Relaxed crystal structures

MnInCr4Se8 (F-43m), relaxed in r2SCAN:
{"group": "F-43m", "cell": {"a": 10.8}, "sites": [["Mn", "4a", 0, 0, 0], ["In", "4c", 0.25, 0.25, 0.25], ["Cr", "16e", 0.6272, 0.6272, 0.6272], ["Se", "16e", 0.3896, 0.3896, 0.3896], ["Se", "16e", 0.8647, 0.8647, 0.8647]]}

Na2InCr2S6 (C2/m), relaxed in r2SCAN:
{"group": "C2/m", "cell": {"a": 6.132, "b": 10.852, "c": 6.997, "beta": 106.44}, "sites": [["In", "2a", 0, 0, 0], ["Cr", "4g", 0, 0.3341, 0], ["Na", "4h", 0, 0.1604, 0.5], ["S", "4i", 0.7062, 0, 0.2057], ["S", "8j", 0.2418, 0.1807, 0.2029]]}

K2InCr2HfS8 (C2/m), relaxed in r2SCAN:
{"group": "C2/m", "cell": {"a": 12.327, "b": 7.248, "c": 8.708, "beta": 117.8}, "sites": [["In", "2a", 0, 0, 0], ["Hf", "2b", 0, 0.5, 0], ["Cr", "4e", 0.25, 0.25, 0], ["K", "4i", 0.161, 0, 0.4931], ["S", "4i", 0.8829, 0, 0.1742], ["S", "4i", 0.3825, 0, 0.1748], ["S", "8j", 0.1533, 0.2571, 0.1883]]}

K2InCr2VS8 (C2/m), relaxed in r2SCAN:
{"group": "C2/m", "cell": {"a": 12.137, "b": 7.159, "c": 8.658, "beta": 117.64}, "sites": [["In", "2a", 0, 0, 0], ["V", "2b", 0, 0.5, 0], ["Cr", "4e", 0.25, 0.25, 0], ["K", "4i", 0.1636, 0, 0.4901], ["S", "4i", 0.883, 0, 0.177], ["S", "4i", 0.3921, 0, 0.1692], ["S", "8j", 0.1466, 0.2687, 0.1811]]}

K2InCr2HfSe8 (C2/m), relaxed in r2SCAN:
{"group": "C2/m", "cell": {"a": 12.846, "b": 7.578, "c": 9.112, "beta": 117.74}, "sites": [["In", "2a", 0, 0, 0], ["Hf", "2b", 0, 0.5, 0], ["Cr", "4e", 0.25, 0.25, 0], ["K", "4i", 0.1612, 0, 0.4907], ["Se", "4i", 0.8843, 0, 0.1774], ["Se", "4i", 0.3863, 0, 0.1819], ["Se", "8j", 0.1545, 0.2578, 0.1921]]}

Cs2InCr2HfSe8 (C2/m), relaxed in r2SCAN:
{"group": "C2/m", "cell": {"a": 12.922, "b": 7.597, "c": 9.762, "beta": 115.86}, "sites": [["In", "2a", 0, 0, 0], ["Hf", "2b", 0, 0.5, 0], ["Cr", "4e", 0.25, 0.25, 0], ["Cs", "4i", 0.1606, 0, 0.4911], ["Se", "4i", 0.8789, 0, 0.1612], ["Se", "4i", 0.382, 0, 0.1675], ["Se", "8j", 0.1492, 0.2584, 0.1751]]}

Tl2InCr2HfSe8 (C2/m), relaxed in r2SCAN:
{"group": "C2/m", "cell": {"a": 12.99, "b": 7.657, "c": 8.847, "beta": 119.57}, "sites": [["In", "2a", 0, 0, 0], ["Hf", "2b", 0, 0.5, 0], ["Cr", "4e", 0.25, 0.25, 0], ["Tl", "4i", 0.1607, 0, 0.4972], ["Se", "4i", 0.8864, 0, 0.181], ["Se", "4i", 0.3891, 0, 0.1848], ["Se", "8j", 0.1573, 0.2565, 0.199]]}

Tl2InCr2NbSe8 (C2/m), relaxed in r2SCAN:
{"group": "C2/m", "cell": {"a": 12.811, "b": 7.618, "c": 8.97, "beta": 118.36}, "sites": [["In", "2a", 0, 0, 0], ["Nb", "2b", 0, 0.5, 0], ["Cr", "4e", 0.25, 0.25, 0], ["Tl", "4i", 0.1623, 0, 0.4933], ["Se", "4i", 0.8853, 0, 0.1782], ["Se", "4i", 0.3912, 0, 0.1807], ["Se", "8j", 0.1526, 0.2632, 0.1926]]}

Tl4In2Cr3Hf3Se16 (P2), relaxed in r2SCAN:
{"group": "P2", "cell": {"a": 13.204, "b": 7.603, "c": 8.965, "beta": 119.33}, "sites": [["In", "1a", 0, 0, 0], ["In", "1c", 0.5, 0.4973, 0], ["Cr", "1a", 0, 0.4968, 0], ["Hf", "1c", 0.5, 0.0034, 0], ["Cr", "2e", 0.248, 0.2499, -0.0024], ["Hf", "2e", 0.2432, 0.7453, -0.0046], ["Tl", "2e", 0.1647, 0.0089, 0.4908], ["Tl", "2e", 0.6672, 0.4886, 0.5042], ["Se", "2e", 0.8923, 0.0084, 0.1971], ["Se", "2e", 0.3909, 0.4899, 0.1886], ["Se", "2e", 0.3919, 0.0038, 0.1859], ["Se", "2e", 0.8992, 0.4891, 0.1846], ["Se", "2e", 0.1484, 0.2616, 0.1788], ["Se", "2e", 0.1454, 0.7347, 0.1938], ["Se", "2e", 0.6561, 0.2456, 0.194], ["Se", "2e", 0.652, 0.7556, 0.202]]}

Tl4In2Cr3Ti3Se16 (P-1), relaxed in r2SCAN:
{"group": "P-1", "cell": {"a": 12.861, "b": 7.547, "c": 8.915, "alpha": 90.17, "beta": 118.74, "gamma": 89.56}, "sites": [["Cr", "1a", 0, 0, 0], ["Cr", "1c", 0, 0.5, 0], ["Cr", "1d", 0.5, 0, 0], ["Ti", "1e", 0.5, 0.5, 0], ["In", "2i", 0.2498, 0.2476, 0.0012], ["Ti", "2i", 0.244, 0.7485, 0.001], ["Tl", "2i", 0.9158, 0.7514, 0.4972], ["Tl", "2i", 0.4123, 0.2467, 0.4902], ["Se", "2i", 0.6387, 0.7515, 0.1875], ["Se", "2i", 0.1358, 0.2494, 0.1831], ["Se", "2i", 0.1416, 0.7491, 0.1814], ["Se", "2i", 0.6428, 0.25, 0.1792], ["Se", "2i", 0.9026, 0.0136, 0.192], ["Se", "2i", 0.901, 0.4888, 0.1904], ["Se", "2i", 0.4023, 0.514, 0.1949], ["Se", "2i", 0.4007, 0.9862, 0.1889]]}

Tl4In2Cr3HfTi2Se16 (P-1), relaxed in r2SCAN:
{"group": "P-1", "cell": {"a": 12.942, "b": 7.588, "c": 8.92, "alpha": 90.1, "beta": 118.83, "gamma": 89.79}, "sites": [["Cr", "1a", 0, 0, 0], ["Cr", "1c", 0, 0.5, 0], ["Cr", "1d", 0.5, 0, 0], ["Hf", "1e", 0.5, 0.5, 0], ["In", "2i", 0.2505, 0.2488, 0.0037], ["Ti", "2i", 0.241, 0.7527, -0.0002], ["Tl", "2i", 0.9194, 0.7497, 0.5002], ["Tl", "2i", 0.4114, 0.2416, 0.4904], ["Se", "2i", 0.6433, 0.7597, 0.1923], ["Se", "2i", 0.1349, 0.2497, 0.1825], ["Se", "2i", 0.1402, 0.7504, 0.1806], ["Se", "2i", 0.6478, 0.243, 0.1836], ["Se", "2i", 0.9035, 0.0121, 0.1912], ["Se", "2i", 0.9001, 0.4894, 0.1884], ["Se", "2i", 0.3984, 0.5166, 0.2004], ["Se", "2i", 0.3999, 0.9868, 0.1876]]}

K2InCr2HfSe8 (C2), relaxed in r2SCAN:
{"group": "C2", "cell": {"a": 16.762, "b": 7.461, "c": 6.473, "beta": 106.39}, "sites": [["K", "4c", 0.2468, 0, 0.1905], ["In", "2a", 0, 0.0019, 0], ["Cr", "2a", 0, 0.5088, 0], ["Cr", "2b", 0, 0.7544, 0.5], ["Hf", "2b", 0, 0.2635, 0.5], ["Se", "4c", 0.091, 0.5194, 0.3867], ["Se", "4c", 0.0912, 0.7401, 0.8887], ["Se", "4c", 0.0958, 0.2728, 0.9077], ["Se", "4c", 0.0965, 0.9994, 0.4283]]}

K2InCr2HfSe8 (C2/m), relaxed in r2SCAN:
{"group": "C2/m", "cell": {"a": 13.349, "b": 7.723, "c": 13.433, "beta": 97.63}, "sites": [["K", "2c", 0, 0, 0.5], ["K", "2d", 0, 0.5, 0.5], ["K", "4f", 0.25, 0.25, 0.5], ["In", "4i", 0.7879, 0, 0.2002], ["Hf", "4i", 0.2926, 0, 0.212], ["Cr", "8j", 1.0452, 0.2512, 0.2141], ["Se", "4i", 0.9591, 0, 0.1148], ["Se", "8j", 0.6842, 0.2626, 0.1026], ["Se", "4i", 0.4558, 0, 0.1134], ["Se", "4i", 0.1394, 0, 0.324], ["Se", "4i", 0.6372, 0, 0.3204], ["Se", "8j", 0.8976, 0.2539, 0.3248]]}

K2InCr2HfSe8 (C2/m), relaxed in r2SCAN:
{"group": "C2/m", "cell": {"a": 16.755, "b": 7.544, "c": 6.436, "beta": 105.06}, "sites": [["In", "2a", 0, 0, 0], ["Hf", "2b", 0, 0.5, 0], ["Cr", "4h", 0, 0.253, 0.5], ["K", "4i", 0.2449, 0, 0.1899], ["Se", "4i", 0.0882, 0, 0.4136], ["Se", "4i", 0.091, 0.5, 0.4017], ["Se", "8j", 0.0962, 0.2587, 0.8813]]}

Tl4In2Cr3HfTi2Se16 (C2), relaxed in r2SCAN:
{"group": "C2", "cell": {"a": 16.138, "b": 7.607, "c": 12.864, "beta": 105.62}, "sites": [["Cr", "2a", 0, 0.25, 0], ["Cr", "2a", 0, 0.7407, 0], ["Cr", "2b", 0, 0.2538, 0.5], ["Hf", "2b", 0, 0.7342, 0.5], ["In", "4c", 0.0014, -0.0018, 0.2497], ["Ti", "4c", 0.0019, 0.492, 0.2397], ["Tl", "4c", 0.2495, -0.0081, 0.3412], ["Tl", "4c", 0.2441, 0.0029, 0.8424], ["Se", "4c", 0.0958, 0.0061, 0.4593], ["Se", "4c", 0.0903, -0.0047, 0.9588], ["Se", "4c", 0.0949, 0.4887, 0.4424], ["Se", "4c", 0.0914, 0.4943, 0.9482], ["Se", "4c", 0.0988, 0.2616, 0.1921], ["Se", "4c", 0.0965, 0.7325, 0.1942], ["Se", "4c", 0.0929, 0.2609, 0.6952], ["Se", "4c", 0.0989, 0.7267, 0.7031]]}

Tl4In2Cr3HfTi2Se16 (C2), relaxed in r2SCAN:
{"group": "C2", "cell": {"a": 16.17, "b": 7.521, "c": 12.988, "beta": 106.48}, "sites": [["Cr", "2a", 0, 0.754, 0], ["Ti", "2a", 0, 0.2739, 0], ["Hf", "2b", 0, 0.7657, 0.5], ["Ti", "2b", 0, 0.2716, 0.5], ["In", "4c", -0.001, 0.0118, 0.2434], ["Cr", "4c", -0.0001, 0.5112, 0.2505], ["Tl", "4c", 0.2457, 0.0085, 0.3342], ["Tl", "4c", 0.2473, 0.0193, 0.8511], ["Se", "4c", 0.0903, 0.5101, 0.9438], ["Se", "4c", 0.0947, 0.5054, 0.4462], ["Se", "4c", 0.0921, 0.7452, 0.1957], ["Se", "4c", 0.0985, 0.7467, 0.7038], ["Se", "4c", 0.0962, 0.2825, 0.1968], ["Se", "4c", 0.0939, 0.2736, 0.6975], ["Se", "4c", 0.0959, 0.0088, 0.9681], ["Se", "4c", 0.1003, 0.0203, 0.4628]]}
